Relaxed structures: C2/m CuAl(001) on P-3m1 Ge2Sb2Te5(0001)

3 cells of CuAl(001) on 5 of Ge2Sb2Te5(0001), with [010] along [11-20]; the film is strained by +4.5% and +2.7% in the plane and −2.2% along its normal. The learned potential PET-MAD placed the film on the substrate, for up to three pairs of terminations. DFT then relaxed up to 6 Å on each side of the interface, with the rest of the substrate held and the rest of the film rigid, and the same atoms of each slab alone.

The interface (45 Al, 45 Cu, 20 Ge, 20 Sb and 50 Te atoms), relaxed in r2SCAN+rVV10:
180
Lattice="4.2433 0 0 -2.1216 18.3739 0 0 0 64" pbc="T T F"
Te 2.125 1.227 7.695
Te 0.003 4.902 7.695
Te 2.125 8.577 7.695
Te 0.003 12.251 7.695
Te 2.125 15.926 7.695
Sb 0.006 0.004 9.401
Sb 2.127 3.679 9.401
Sb 0.006 7.353 9.401
Sb 2.127 11.028 9.401
Sb 0.006 14.703 9.401
Te 0.002 2.452 11.416
Te 2.124 6.127 11.416
Te 0.002 9.802 11.416
Te 2.124 13.476 11.416
Te 0.002 17.151 11.416
Ge 2.122 1.225 13.076
Ge 0 4.9 13.076
Ge 2.122 8.575 13.076
Ge 0 12.249 13.076
Ge 2.122 15.924 13.076
Te 0 0 14.795
Te 2.122 3.675 14.795
Te 0 7.349 14.795
Te 2.122 11.024 14.795
Te 0 14.699 14.795
Ge 0 2.45 16.514
Ge 2.122 6.125 16.514
Ge 0 9.799 16.514
Ge 2.122 13.474 16.514
Ge 0 17.149 16.514
Te 2.122 1.225 18.173
Te 0 4.9 18.173
Te 2.122 8.575 18.173
Te 0 12.249 18.173
Te 2.122 15.924 18.173
Sb 0 0 20.202
Sb 2.122 3.675 20.202
Sb 0 7.349 20.202
Sb 2.122 11.024 20.202
Sb 0 14.699 20.202
Te 0 2.45 21.905
Te 2.122 6.125 21.905
Te 0 9.799 21.905
Te 2.122 13.474 21.905
Te 0 17.149 21.905
Te 2.122 1.225 25.015
Te 0 4.9 25.015
Te 2.122 8.575 25.015
Te 0 12.249 25.015
Te 2.122 15.924 25.015
Sb 0 0 26.718
Sb 2.122 3.675 26.718
Sb 0 7.349 26.718
Sb 2.122 11.024 26.718
Sb 0 14.699 26.718
Te 0 2.45 28.747
Te 2.122 6.125 28.747
Te 0 9.799 28.747
Te 2.122 13.474 28.747
Te 0 17.149 28.747
Ge 2.122 1.225 30.407
Ge 0 4.9 30.407
Ge 2.122 8.575 30.407
Ge 0 12.249 30.407
Ge 2.122 15.924 30.407
Te 0 0 32.125
Te 2.122 3.675 32.125
Te 0 7.349 32.125
Te 2.122 11.024 32.125
Te 0 14.699 32.125
Ge 0 2.45 33.844
Ge 2.122 6.125 33.844
Ge 0 9.799 33.844
Ge 2.122 13.474 33.844
Ge 0 17.149 33.844
Te 0.044 12.195 35.406
Te 2.06 1.211 35.488
Te 0.026 4.883 35.516
Te 2.167 8.542 35.518
Te 2.111 15.902 35.548
Sb -0.111 7.374 37.446
Sb -2.071 18.276 37.417
Sb 2.147 3.684 37.544
Sb 2.475 11.362 37.509
Sb -0.628 14.204 37.867
Te 0.04 9.887 39.219
Te -0.077 17.08 39.202
Te 0.075 2.447 39.271
Te 2.158 6.092 39.26
Te 1.444 13.619 40.043
Cu 0.903 3.46 41.515
Cu 3.037 5.139 41.5
Cu 3.101 9.603 41.488
Cu 0.997 11.298 41.451
Cu 0.993 15.671 41.544
Cu -1.09 17.365 41.516
Al 1.005 1.143 42.616
Al 3.077 7.316 42.572
Al 3.028 3.1 42.701
Al 0.997 9.203 42.655
Al 0.913 13.344 42.794
Al -1.13 15.409 42.82
Al 0.911 5.402 42.95
Al -1.151 11.469 42.988
Al 1.048 17.63 42.954
Cu 3.097 1.321 44.3
Cu 0.935 2.998 44.271
Cu 0.991 7.458 44.298
Cu 3.124 9.128 44.281
Cu -1.188 13.54 44.298
Cu 0.988 15.274 44.305
Al 0.978 0.545 45.489
Cu 0.965 5.197 45.535
Al 3.1 6.665 45.464
Cu 0.982 17.457 45.549
Al 3.079 3.741 45.568
Al 0.983 9.841 45.556
Cu -1.15 11.309 45.559
Al 0.96 12.752 45.554
Al -1.143 15.995 45.616
Cu 3.094 1.314 46.808
Cu 0.972 7.439 46.808
Cu -1.149 13.563 46.808
Cu 0.971 2.978 46.863
Cu 3.092 9.102 46.863
Cu 0.971 15.227 46.863
Al 0.975 5.125 48.088
Al -1.147 11.25 48.088
Al 0.975 17.374 48.088
Al 0.973 1.06 48.295
Al 3.095 7.185 48.295
Al 0.973 13.309 48.295
Al 3.092 3.115 48.502
Al 0.97 9.24 48.502
Al -1.152 15.364 48.502
Cu 3.094 5.264 49.725
Cu 0.972 11.389 49.725
Cu -1.149 17.513 49.725
Cu 3.094 0.804 49.78
Cu 0.972 6.928 49.78
Cu -1.15 13.053 49.78
Cu 3.094 3.062 51.037
Al 0.973 4.511 50.996
Cu 0.972 9.187 51.037
Al -1.149 10.636 50.996
Cu -1.15 15.311 51.037
Al 0.973 16.761 50.996
Al 0.972 1.613 51.078
Al 3.094 7.738 51.078
Al 0.972 13.863 51.078
Cu 3.091 0.845 52.327
Cu 3.094 5.306 52.306
Cu 0.969 6.97 52.327
Cu 0.972 11.431 52.306
Cu -1.152 13.094 52.327
Cu -1.15 17.555 52.306
Al 3.1 3.015 53.514
Al 0.979 9.14 53.514
Al -1.143 15.265 53.514
Al 0.977 5.013 53.744
Al -1.145 11.138 53.744
Al 0.977 17.263 53.744
Al 0.974 0.998 53.975
Al 3.096 7.122 53.975
Al 0.974 13.247 53.975
Cu 0.97 3.164 55.311
Cu 3.091 4.724 55.331
Cu 3.091 9.289 55.311
Cu 0.969 10.848 55.331
Cu 0.97 15.414 55.311
Cu -1.152 16.973 55.331
Al 3.091 2.222 56.218
Al 0.97 8.347 56.218
Al -1.152 14.471 56.218
Cu 0.968 0.863 56.407
Al 0.969 5.604 56.414
Cu 3.089 6.988 56.407
Al -1.152 11.728 56.414
Cu 0.968 13.113 56.407
Al 0.969 17.853 56.414

The strained slab of C2/m CuAl(001) alone (45 Al and 45 Cu atoms), relaxed in r2SCAN+rVV10:
90
Lattice="4.2433 0 0 -2.1216 18.3739 0 0 0 28" pbc="T T F"
Cu 1.002 3.428 6.664
Cu 3.124 4.937 6.724
Cu 3.123 9.554 6.664
Cu 1.001 11.062 6.724
Cu 1 15.678 6.665
Cu -1.12 17.186 6.724
Al 3.123 2.686 7.399
Al 1.002 8.809 7.398
Al -1.121 14.934 7.397
Al 1.001 1.069 7.577
Al 3.123 7.194 7.578
Al 1 13.318 7.577
Al 1.002 5.408 7.958
Al -1.121 11.532 7.959
Al 1.001 17.657 7.958
Cu 3.123 1.314 9.325
Cu 1.002 2.939 9.277
Cu 1.001 7.439 9.325
Cu 3.124 9.063 9.276
Cu -1.121 13.564 9.325
Cu 1.002 15.188 9.277
Al 1.001 0.47 10.449
Al 3.122 6.594 10.449
Al 1.001 12.719 10.449
Al 3.122 3.694 10.484
Cu 1 5.149 10.507
Al 1.001 9.818 10.484
Cu -1.121 11.274 10.507
Al -1.121 15.943 10.484
Cu 1 17.398 10.507
Cu 3.123 1.281 11.766
Cu 1 2.945 11.821
Cu 1.001 7.406 11.766
Cu 3.121 9.069 11.821
Cu -1.12 13.53 11.766
Cu 1 15.194 11.821
Al 1.004 5.092 13.047
Al -1.118 11.216 13.047
Al 1.004 17.341 13.047
Al 1.002 1.027 13.253
Al 3.124 7.152 13.253
Al 1.002 13.276 13.253
Al 3.121 3.082 13.46
Al 0.999 9.207 13.46
Al -1.123 15.331 13.46
Cu 3.123 0.771 14.739
Cu 3.123 5.231 14.684
Cu 1.001 6.895 14.739
Cu 1.001 11.355 14.684
Cu -1.121 13.02 14.739
Cu -1.12 17.48 14.684
Al 1.001 1.58 16.036
Cu 3.123 3.029 15.995
Al 1.002 4.478 15.954
Al 3.123 7.705 16.036
Cu 1.001 9.153 15.995
Al -1.12 10.603 15.954
Al 1.001 13.83 16.036
Cu -1.121 15.278 15.995
Al 1.002 16.727 15.954
Cu 3.12 0.812 17.286
Cu 3.123 5.273 17.264
Cu 0.998 6.936 17.286
Cu 1.001 11.398 17.264
Cu -1.123 13.061 17.286
Cu -1.121 17.522 17.264
Al 3.129 2.982 18.473
Al 1.008 9.107 18.473
Al -1.114 15.232 18.473
Al 1.006 4.98 18.702
Al -1.116 11.105 18.702
Al 1.006 17.23 18.702
Al 1.003 0.964 18.933
Al 3.125 7.089 18.933
Al 1.003 13.214 18.933
Cu 0.999 3.131 20.27
Cu 3.12 4.691 20.289
Cu 3.12 9.256 20.27
Cu 0.998 10.815 20.289
Cu 0.999 15.38 20.27
Cu -1.123 16.94 20.289
Al 3.12 2.189 21.176
Al 0.999 8.313 21.176
Al -1.123 14.438 21.176
Cu 0.997 0.83 21.365
Al 0.998 5.571 21.373
Cu 3.118 6.955 21.365
Al -1.123 11.695 21.373
Cu 0.997 13.08 21.365
Al 0.998 17.82 21.373

The interface (45 Al, 45 Cu, 20 Ge, 20 Sb and 50 Te atoms), relaxed in r2SCAN+rVV10:
180
Lattice="4.2433 0 0 -2.1216 18.3739 0 0 0 64" pbc="T T F"
Te 2.125 1.227 7.758
Te 0.003 4.902 7.758
Te 2.125 8.577 7.758
Te 0.003 12.251 7.758
Te 2.125 15.926 7.758
Sb 0.006 0.004 9.463
Sb 2.127 3.679 9.463
Sb 0.006 7.353 9.463
Sb 2.127 11.028 9.463
Sb 0.006 14.703 9.463
Te 0.002 2.452 11.479
Te 2.124 6.127 11.479
Te 0.002 9.802 11.479
Te 2.124 13.476 11.479
Te 0.002 17.151 11.479
Ge 2.122 1.225 13.139
Ge 0 4.9 13.139
Ge 2.122 8.575 13.139
Ge 0 12.249 13.139
Ge 2.122 15.924 13.139
Te 0 0 14.858
Te 2.122 3.675 14.858
Te 0 7.349 14.858
Te 2.122 11.024 14.858
Te 0 14.699 14.858
Ge 0 2.45 16.577
Ge 2.122 6.125 16.577
Ge 0 9.799 16.577
Ge 2.122 13.474 16.577
Ge 0 17.149 16.577
Te 2.122 1.225 18.236
Te 0 4.9 18.236
Te 2.122 8.575 18.236
Te 0 12.249 18.236
Te 2.122 15.924 18.236
Sb 0 0 20.265
Sb 2.122 3.675 20.265
Sb 0 7.349 20.265
Sb 2.122 11.024 20.265
Sb 0 14.699 20.265
Te 0 2.45 21.968
Te 2.122 6.125 21.968
Te 0 9.799 21.968
Te 2.122 13.474 21.968
Te 0 17.149 21.968
Te 2.122 1.225 25.078
Te 0 4.9 25.078
Te 2.122 8.575 25.078
Te 0 12.249 25.078
Te 2.122 15.924 25.078
Sb 0 0 26.781
Sb 2.122 3.675 26.781
Sb 0 7.349 26.781
Sb 2.122 11.024 26.781
Sb 0 14.699 26.781
Te 0 2.45 28.81
Te 2.122 6.125 28.81
Te 0 9.799 28.81
Te 2.122 13.474 28.81
Te 0 17.149 28.81
Ge 2.122 1.225 30.469
Ge 0 4.9 30.469
Ge 2.122 8.575 30.469
Ge 0 12.249 30.469
Ge 2.122 15.924 30.469
Te 0 0 32.188
Te 2.122 3.675 32.188
Te 0 7.349 32.188
Te 2.122 11.024 32.188
Te 0 14.699 32.188
Ge 0 2.45 33.907
Ge 2.122 6.125 33.907
Ge 0 9.799 33.907
Ge 2.122 13.474 33.907
Ge 0 17.149 33.907
Te 2.182 8.5 35.471
Te 2.161 1.219 35.584
Te 0.06 4.865 35.566
Te -0.032 12.238 35.605
Te 2.083 15.916 35.585
Sb 2.033 3.665 37.491
Sb 0.002 14.585 37.486
Sb 0.059 0.009 37.646
Sb 0.397 7.672 37.588
Sb 1.387 10.447 38.02
Te 0.058 2.433 39.326
Te 2.2 6.186 39.346
Te 2.049 13.464 39.312
Te 0.111 17.17 39.385
Te -0.746 9.995 40.104
Cu 3.02 0.022 41.533
Cu 0.923 1.455 41.548
Cu 3.083 7.643 41.456
Cu -1.146 12.22 41.504
Cu 0.961 6.18 41.578
Cu 0.973 13.671 41.607
Al 3.048 2.373 42.601
Al -1.138 14.62 42.626
Al -1.2 17.485 42.649
Cu 0.957 3.817 42.688
Al 3.095 5.232 42.688
Al 0.944 8.485 42.681
Cu 0.96 16.036 42.691
Cu 3.023 9.934 42.754
Al 0.943 11.386 42.776
Cu 0.932 1.613 43.987
Cu 0.985 5.998 44.005
Cu 3.074 7.69 43.958
Cu -1.173 12.165 43.998
Cu 0.984 13.871 44.029
Cu 0.927 18.25 43.978
Al 0.969 3.885 45.234
Al 3.079 10.021 45.232
Al 0.952 16.152 45.241
Al 3.066 1.827 45.41
Al 0.958 7.936 45.437
Al -1.145 14.091 45.429
Al 3.109 5.861 45.623
Al 0.965 12.005 45.647
Al -1.181 18.113 45.607
Cu 0.955 2.08 46.914
Cu 3.078 3.744 46.86
Cu 3.077 8.204 46.914
Cu 0.956 9.869 46.86
Cu 0.955 14.329 46.914
Cu -1.166 15.993 46.86
Al 0.957 4.497 48.13
Al -1.165 10.622 48.13
Al 0.957 16.746 48.13
Al 3.077 1.27 48.212
Cu 3.077 5.946 48.171
Al 0.955 7.395 48.212
Cu 0.955 12.071 48.171
Al -1.166 13.519 48.212
Cu -1.166 18.195 48.171
Cu 3.078 3.688 49.426
Cu 0.956 9.813 49.426
Cu -1.166 15.937 49.426
Cu 0.954 2.024 49.481
Cu 3.076 8.149 49.481
Cu 0.954 14.274 49.481
Al 3.08 6.002 50.707
Al 0.958 12.127 50.707
Al -1.164 18.251 50.707
Al 0.957 3.942 50.913
Al 3.079 10.067 50.913
Al 0.957 16.191 50.913
Al 3.075 1.887 51.12
Al 0.954 8.012 51.12
Al -1.168 14.136 51.12
Cu 0.955 5.868 52.346
Cu -1.166 11.993 52.346
Cu 0.955 18.118 52.346
Cu 3.075 4.192 52.356
Cu 0.953 10.316 52.356
Cu -1.169 16.441 52.356
Al 0.956 0.494 53.56
Cu 3.07 1.972 53.627
Al 0.953 3.437 53.637
Al 3.078 6.619 53.56
Cu 0.949 8.096 53.627
Al 3.075 9.562 53.637
Al 0.956 12.743 53.56
Cu -1.173 14.221 53.627
Al 0.953 15.687 53.637
Cu 3.076 4.217 54.978
Cu 0.957 5.859 54.957
Cu 0.955 10.341 54.978
Cu -1.165 11.984 54.957
Cu -1.167 16.466 54.978
Cu 0.957 18.109 54.957
Al 3.074 1.981 56.183
Al 0.952 8.106 56.183
Al -1.17 14.231 56.183
Al 0.958 0.226 56.346
Al 3.079 6.35 56.346
Al 0.958 12.475 56.346
Al 0.956 3.756 56.388
Al 3.077 9.881 56.388
Al 0.956 16.005 56.388

The strained slab of C2/m CuAl(001) alone (45 Al and 45 Cu atoms), relaxed in r2SCAN+rVV10:
90
Lattice="4.2433 0 0 -2.1216 18.3739 0 0 0 28" pbc="T T F"
Cu 3.157 0.053 6.609
Cu 1.036 1.361 6.613
Cu 1.035 6.177 6.609
Cu 3.157 7.485 6.613
Cu -1.087 12.302 6.609
Cu 1.036 13.61 6.613
Al 3.157 2.373 7.52
Al 1.035 8.497 7.52
Al -1.086 14.622 7.52
Al 3.156 5.189 7.579
Al 1.035 11.314 7.579
Al -1.087 17.439 7.579
Cu 1.036 3.769 7.698
Cu -1.086 9.893 7.698
Cu 1.036 16.018 7.698
Cu 1.034 1.581 9.048
Cu 1.033 5.96 9.031
Cu 3.156 7.706 9.048
Cu -1.088 12.085 9.031
Cu 1.034 13.83 9.048
Cu 1.033 18.21 9.031
Al 1.031 3.858 10.233
Al -1.091 9.983 10.233
Al 1.031 16.108 10.233
Al 3.157 1.819 10.379
Al 1.036 7.944 10.379
Al -1.086 14.069 10.379
Al 3.154 5.81 10.592
Al 1.032 11.935 10.592
Al -1.09 18.059 10.592
Cu 3.156 3.704 11.844
Cu 1.035 9.829 11.844
Cu -1.087 15.953 11.844
Cu 1.034 2.039 11.899
Cu 3.156 8.164 11.899
Cu 1.034 14.289 11.899
Al 1.035 4.457 13.115
Al -1.086 10.581 13.115
Al 1.035 16.706 13.115
Al 3.156 1.23 13.197
Cu 3.156 5.906 13.156
Al 1.034 7.355 13.197
Cu 1.034 12.031 13.156
Al -1.087 13.479 13.197
Cu -1.088 18.155 13.156
Cu 3.156 3.648 14.411
Cu 1.034 9.772 14.411
Cu -1.087 15.897 14.411
Cu 1.033 1.984 14.466
Cu 3.155 8.109 14.466
Cu 1.033 14.233 14.466
Al 3.159 5.962 15.691
Al 1.037 12.086 15.691
Al -1.085 18.211 15.691
Al 1.036 3.902 15.898
Al -1.086 10.026 15.898
Al 1.036 16.151 15.898
Al 3.154 1.847 16.105
Al 1.032 7.972 16.105
Al -1.089 14.096 16.105
Cu 3.153 4.152 17.34
Cu 1.034 5.828 17.33
Cu 1.032 10.276 17.34
Cu -1.088 11.953 17.33
Cu -1.09 16.401 17.34
Cu 1.034 18.078 17.33
Al 1.035 0.454 18.544
Al 3.156 6.579 18.544
Al 1.035 12.703 18.544
Cu 3.149 1.931 18.612
Al 1.032 3.397 18.621
Cu 1.027 8.056 18.612
Al -1.09 9.522 18.621
Cu -1.094 14.181 18.612
Al 1.032 15.646 18.621
Cu 1.036 5.819 19.941
Cu -1.086 11.944 19.941
Cu 1.036 18.068 19.941
Cu 3.155 4.177 19.963
Cu 1.033 10.301 19.963
Cu -1.088 16.426 19.963
Al 3.152 1.941 21.168
Al 1.031 8.066 21.168
Al -1.091 14.19 21.168
Al 1.036 0.185 21.331
Al 3.158 6.31 21.331
Al 1.036 12.434 21.331
Al 1.034 3.716 21.373
Al -1.087 9.84 21.373
Al 1.034 15.965 21.373

The interface (45 Al, 45 Cu, 20 Ge, 20 Sb and 50 Te atoms), relaxed in r2SCAN+rVV10:
180
Lattice="4.2433 0 0 -2.1216 18.3739 0 0 0 64" pbc="T T F"
Te 2.125 1.227 7.586
Te 0.003 4.902 7.586
Te 2.125 8.577 7.586
Te 0.003 12.251 7.586
Te 2.125 15.926 7.586
Sb 0.006 0.004 9.292
Sb 2.127 3.679 9.292
Sb 0.006 7.353 9.292
Sb 2.127 11.028 9.292
Sb 0.006 14.703 9.292
Te 0.002 2.452 11.307
Te 2.124 6.127 11.307
Te 0.002 9.802 11.307
Te 2.124 13.476 11.307
Te 0.002 17.151 11.307
Ge 2.122 1.225 12.967
Ge 0 4.9 12.967
Ge 2.122 8.575 12.967
Ge 0 12.249 12.967
Ge 2.122 15.924 12.967
Te 0 0 14.686
Te 2.122 3.675 14.686
Te 0 7.349 14.686
Te 2.122 11.024 14.686
Te 0 14.699 14.686
Ge 0 2.45 16.405
Ge 2.122 6.125 16.405
Ge 0 9.799 16.405
Ge 2.122 13.474 16.405
Ge 0 17.149 16.405
Te 2.122 1.225 18.064
Te 0 4.9 18.064
Te 2.122 8.575 18.064
Te 0 12.249 18.064
Te 2.122 15.924 18.064
Sb 0 0 20.093
Sb 2.122 3.675 20.093
Sb 0 7.349 20.093
Sb 2.122 11.024 20.093
Sb 0 14.699 20.093
Te 0 2.45 21.796
Te 2.122 6.125 21.796
Te 0 9.799 21.796
Te 2.122 13.474 21.796
Te 0 17.149 21.796
Te 2.122 1.225 24.906
Te 0 4.9 24.906
Te 2.122 8.575 24.906
Te 0 12.249 24.906
Te 2.122 15.924 24.906
Sb 0 0 26.609
Sb 2.122 3.675 26.609
Sb 0 7.349 26.609
Sb 2.122 11.024 26.609
Sb 0 14.699 26.609
Te 0 2.45 28.638
Te 2.122 6.125 28.638
Te 0 9.799 28.638
Te 2.122 13.474 28.638
Te 0 17.149 28.638
Ge 2.122 1.225 30.298
Ge 0 4.9 30.298
Ge 2.122 8.575 30.298
Ge 0 12.249 30.298
Ge 2.122 15.924 30.298
Te 0 0 32.016
Te 2.122 3.675 32.016
Te 0 7.349 32.016
Te 2.122 11.024 32.016
Te 0 14.699 32.016
Ge 0 2.45 33.735
Ge 2.122 6.125 33.735
Ge 0 9.799 33.735
Ge 2.122 13.474 33.735
Ge 0 17.149 33.735
Te 2.15 1.24 35.44
Te 0.008 4.88 35.385
Te 2.111 8.572 35.432
Te 0.008 12.252 35.406
Te 2.095 15.905 35.386
Sb 0.047 14.656 37.343
Sb 4.22 0.029 37.434
Sb 2.113 3.685 37.37
Sb 0.132 7.37 37.435
Sb 2.032 11.071 37.358
Te 0.031 9.799 39.128
Te 0.043 2.416 39.214
Te 0.031 17.14 39.17
Te 2.115 6.164 39.318
Te 2.076 13.468 39.29
Cu 0.669 1.361 41.672
Al 0.642 6.07 41.718
Cu 2.801 7.479 41.69
Al 0.678 8.908 41.747
Al -1.393 12.138 41.726
Cu 0.683 13.593 41.695
Al 0.653 18.288 41.656
Al 2.779 2.721 41.895
Al -1.428 14.985 41.907
Cu -1.475 17.491 42.833
Cu 0.665 3.628 42.878
Cu 2.787 5.229 42.871
Cu 2.796 9.732 42.855
Cu 0.713 11.353 42.852
Cu 0.685 15.861 42.881
Al 0.649 1.481 44.147
Al 2.782 7.59 44.155
Al 0.698 13.717 44.157
Al 0.672 5.484 44.404
Al 2.811 11.594 44.405
Al 0.653 17.744 44.378
Al 2.777 3.482 44.628
Al 0.675 9.581 44.583
Al -1.445 15.737 44.622
Cu 2.784 1.324 45.791
Cu 2.789 5.783 45.842
Cu 0.668 7.451 45.791
Cu 0.68 11.896 45.825
Cu -1.445 13.572 45.795
Cu -1.46 18.035 45.822
Al 0.667 2.084 47.065
Cu 2.787 3.534 47.106
Al 0.666 4.982 47.147
Al 2.788 8.209 47.065
Cu 0.666 9.658 47.106
Al 2.787 11.107 47.147
Al 0.667 14.334 47.065
Cu -1.456 15.783 47.106
Al 0.666 17.232 47.147
Cu 2.788 1.275 48.361
Cu 2.786 5.736 48.416
Cu 0.666 7.4 48.361
Cu 0.665 11.861 48.416
Cu -1.456 13.525 48.361
Cu -1.457 17.986 48.416
Al 2.79 3.589 49.642
Al 0.668 9.714 49.642
Al -1.453 15.839 49.642
Al 0.667 1.529 49.848
Al 2.789 7.654 49.848
Al 0.667 13.779 49.848
Al 0.664 5.599 50.055
Al 2.786 11.724 50.055
Al 0.664 17.849 50.055
Cu 2.787 1.786 51.334
Cu 0.666 3.45 51.279
Cu 0.666 7.91 51.334
Cu 2.788 9.575 51.279
Cu -1.456 14.035 51.334
Cu 0.666 15.7 51.279
Al 0.667 0.975 52.633
Al 2.789 4.21 52.6
Cu 0.665 5.662 52.589
Al 2.788 7.099 52.633
Al 0.667 10.335 52.6
Cu 2.786 11.787 52.589
Al 0.667 13.224 52.633
Al -1.454 16.46 52.6
Cu 0.665 17.911 52.589
Cu 2.786 1.817 53.776
Cu 0.666 3.441 53.829
Cu 0.664 7.942 53.776
Cu 2.787 9.566 53.829
Cu -1.458 14.066 53.776
Cu 0.666 15.691 53.829
Al 0.665 5.895 55.134
Al 2.787 12.019 55.134
Al 0.665 18.144 55.134
Al 0.664 1.574 55.497
Al 2.786 7.699 55.497
Al 0.664 13.824 55.497
Al 2.789 3.255 55.644
Al 0.667 9.379 55.644
Al -1.454 15.504 55.644
Cu 2.788 5.47 56.368
Cu 0.666 11.594 56.368
Cu -1.456 17.719 56.368
Cu 0.668 3.93 56.48
Cu 2.789 10.055 56.48
Cu 0.668 16.179 56.48

The strained slab of C2/m CuAl(001) alone (45 Al and 45 Cu atoms), relaxed in r2SCAN+rVV10:
90
Lattice="4.2433 0 0 -2.1216 18.3739 0 0 0 28" pbc="T T F"
Cu 0.67 1.317 6.629
Al 0.67 6.066 6.625
Cu 2.791 7.441 6.629
Al 2.791 12.19 6.625
Cu 0.67 13.566 6.629
Al 0.67 18.315 6.625
Al 2.792 2.665 6.832
Al 0.67 8.79 6.832
Al -1.452 14.915 6.832
Cu 0.671 3.609 7.731
Cu 2.792 5.198 7.684
Cu 2.792 9.733 7.731
Cu 0.67 11.322 7.684
Cu 0.671 15.858 7.731
Cu -1.452 17.447 7.683
Al 0.673 1.471 9.066
Al 2.795 7.596 9.066
Al 0.673 13.72 9.066
Al 0.67 5.488 9.277
Al 2.792 11.612 9.277
Al 0.67 17.737 9.277
Al 2.793 3.488 9.517
Al 0.672 9.613 9.517
Al -1.45 15.737 9.517
Cu 2.793 1.319 10.71
Cu 2.792 5.781 10.735
Cu 0.671 7.443 10.71
Cu 0.67 11.906 10.735
Cu -1.45 13.568 10.71
Cu -1.451 18.03 10.735
Al 0.67 2.083 11.962
Cu 2.79 3.532 12.003
Al 0.669 4.981 12.043
Al 2.791 8.208 11.962
Cu 0.669 9.657 12.003
Al 2.79 11.105 12.043
Al 0.67 14.332 11.962
Cu -1.453 15.781 12.003
Al 0.669 17.23 12.043
Cu 2.791 1.274 13.258
Cu 2.789 5.735 13.312
Cu 0.669 7.399 13.258
Cu 0.667 11.86 13.312
Cu -1.453 13.523 13.258
Cu -1.454 17.984 13.312
Al 2.793 3.588 14.538
Al 0.671 9.713 14.538
Al -1.45 15.837 14.538
Al 0.67 1.528 14.744
Al 2.792 7.653 14.744
Al 0.67 13.777 14.744
Al 0.667 5.598 14.951
Al 2.789 11.723 14.951
Al 0.667 17.847 14.951
Cu 2.79 1.784 16.23
Cu 0.669 3.449 16.175
Cu 0.669 7.909 16.23
Cu 2.791 9.573 16.175
Cu -1.453 14.034 16.23
Cu 0.669 15.698 16.175
Al 0.67 0.973 17.53
Al 2.792 4.209 17.497
Cu 0.668 5.661 17.486
Al 2.791 7.098 17.53
Al 0.67 10.334 17.497
Cu 2.789 11.785 17.486
Al 0.669 13.222 17.53
Al -1.451 16.458 17.497
Cu 0.668 17.91 17.486
Cu 2.789 1.816 18.673
Cu 0.669 3.44 18.726
Cu 0.667 7.94 18.673
Cu 2.79 9.565 18.726
Cu -1.455 14.065 18.673
Cu 0.668 15.689 18.726
Al 0.668 5.893 20.03
Al 2.79 12.018 20.03
Al 0.668 18.143 20.03
Al 0.667 1.573 20.394
Al 2.789 7.698 20.394
Al 0.667 13.822 20.394
Al 2.792 3.253 20.54
Al 0.67 9.378 20.54
Al -1.451 15.503 20.54
Cu 2.79 5.468 21.264
Cu 0.669 11.593 21.264
Cu -1.453 17.718 21.264
Cu 0.67 3.929 21.376
Cu 2.792 10.053 21.376
Cu 0.671 16.178 21.376
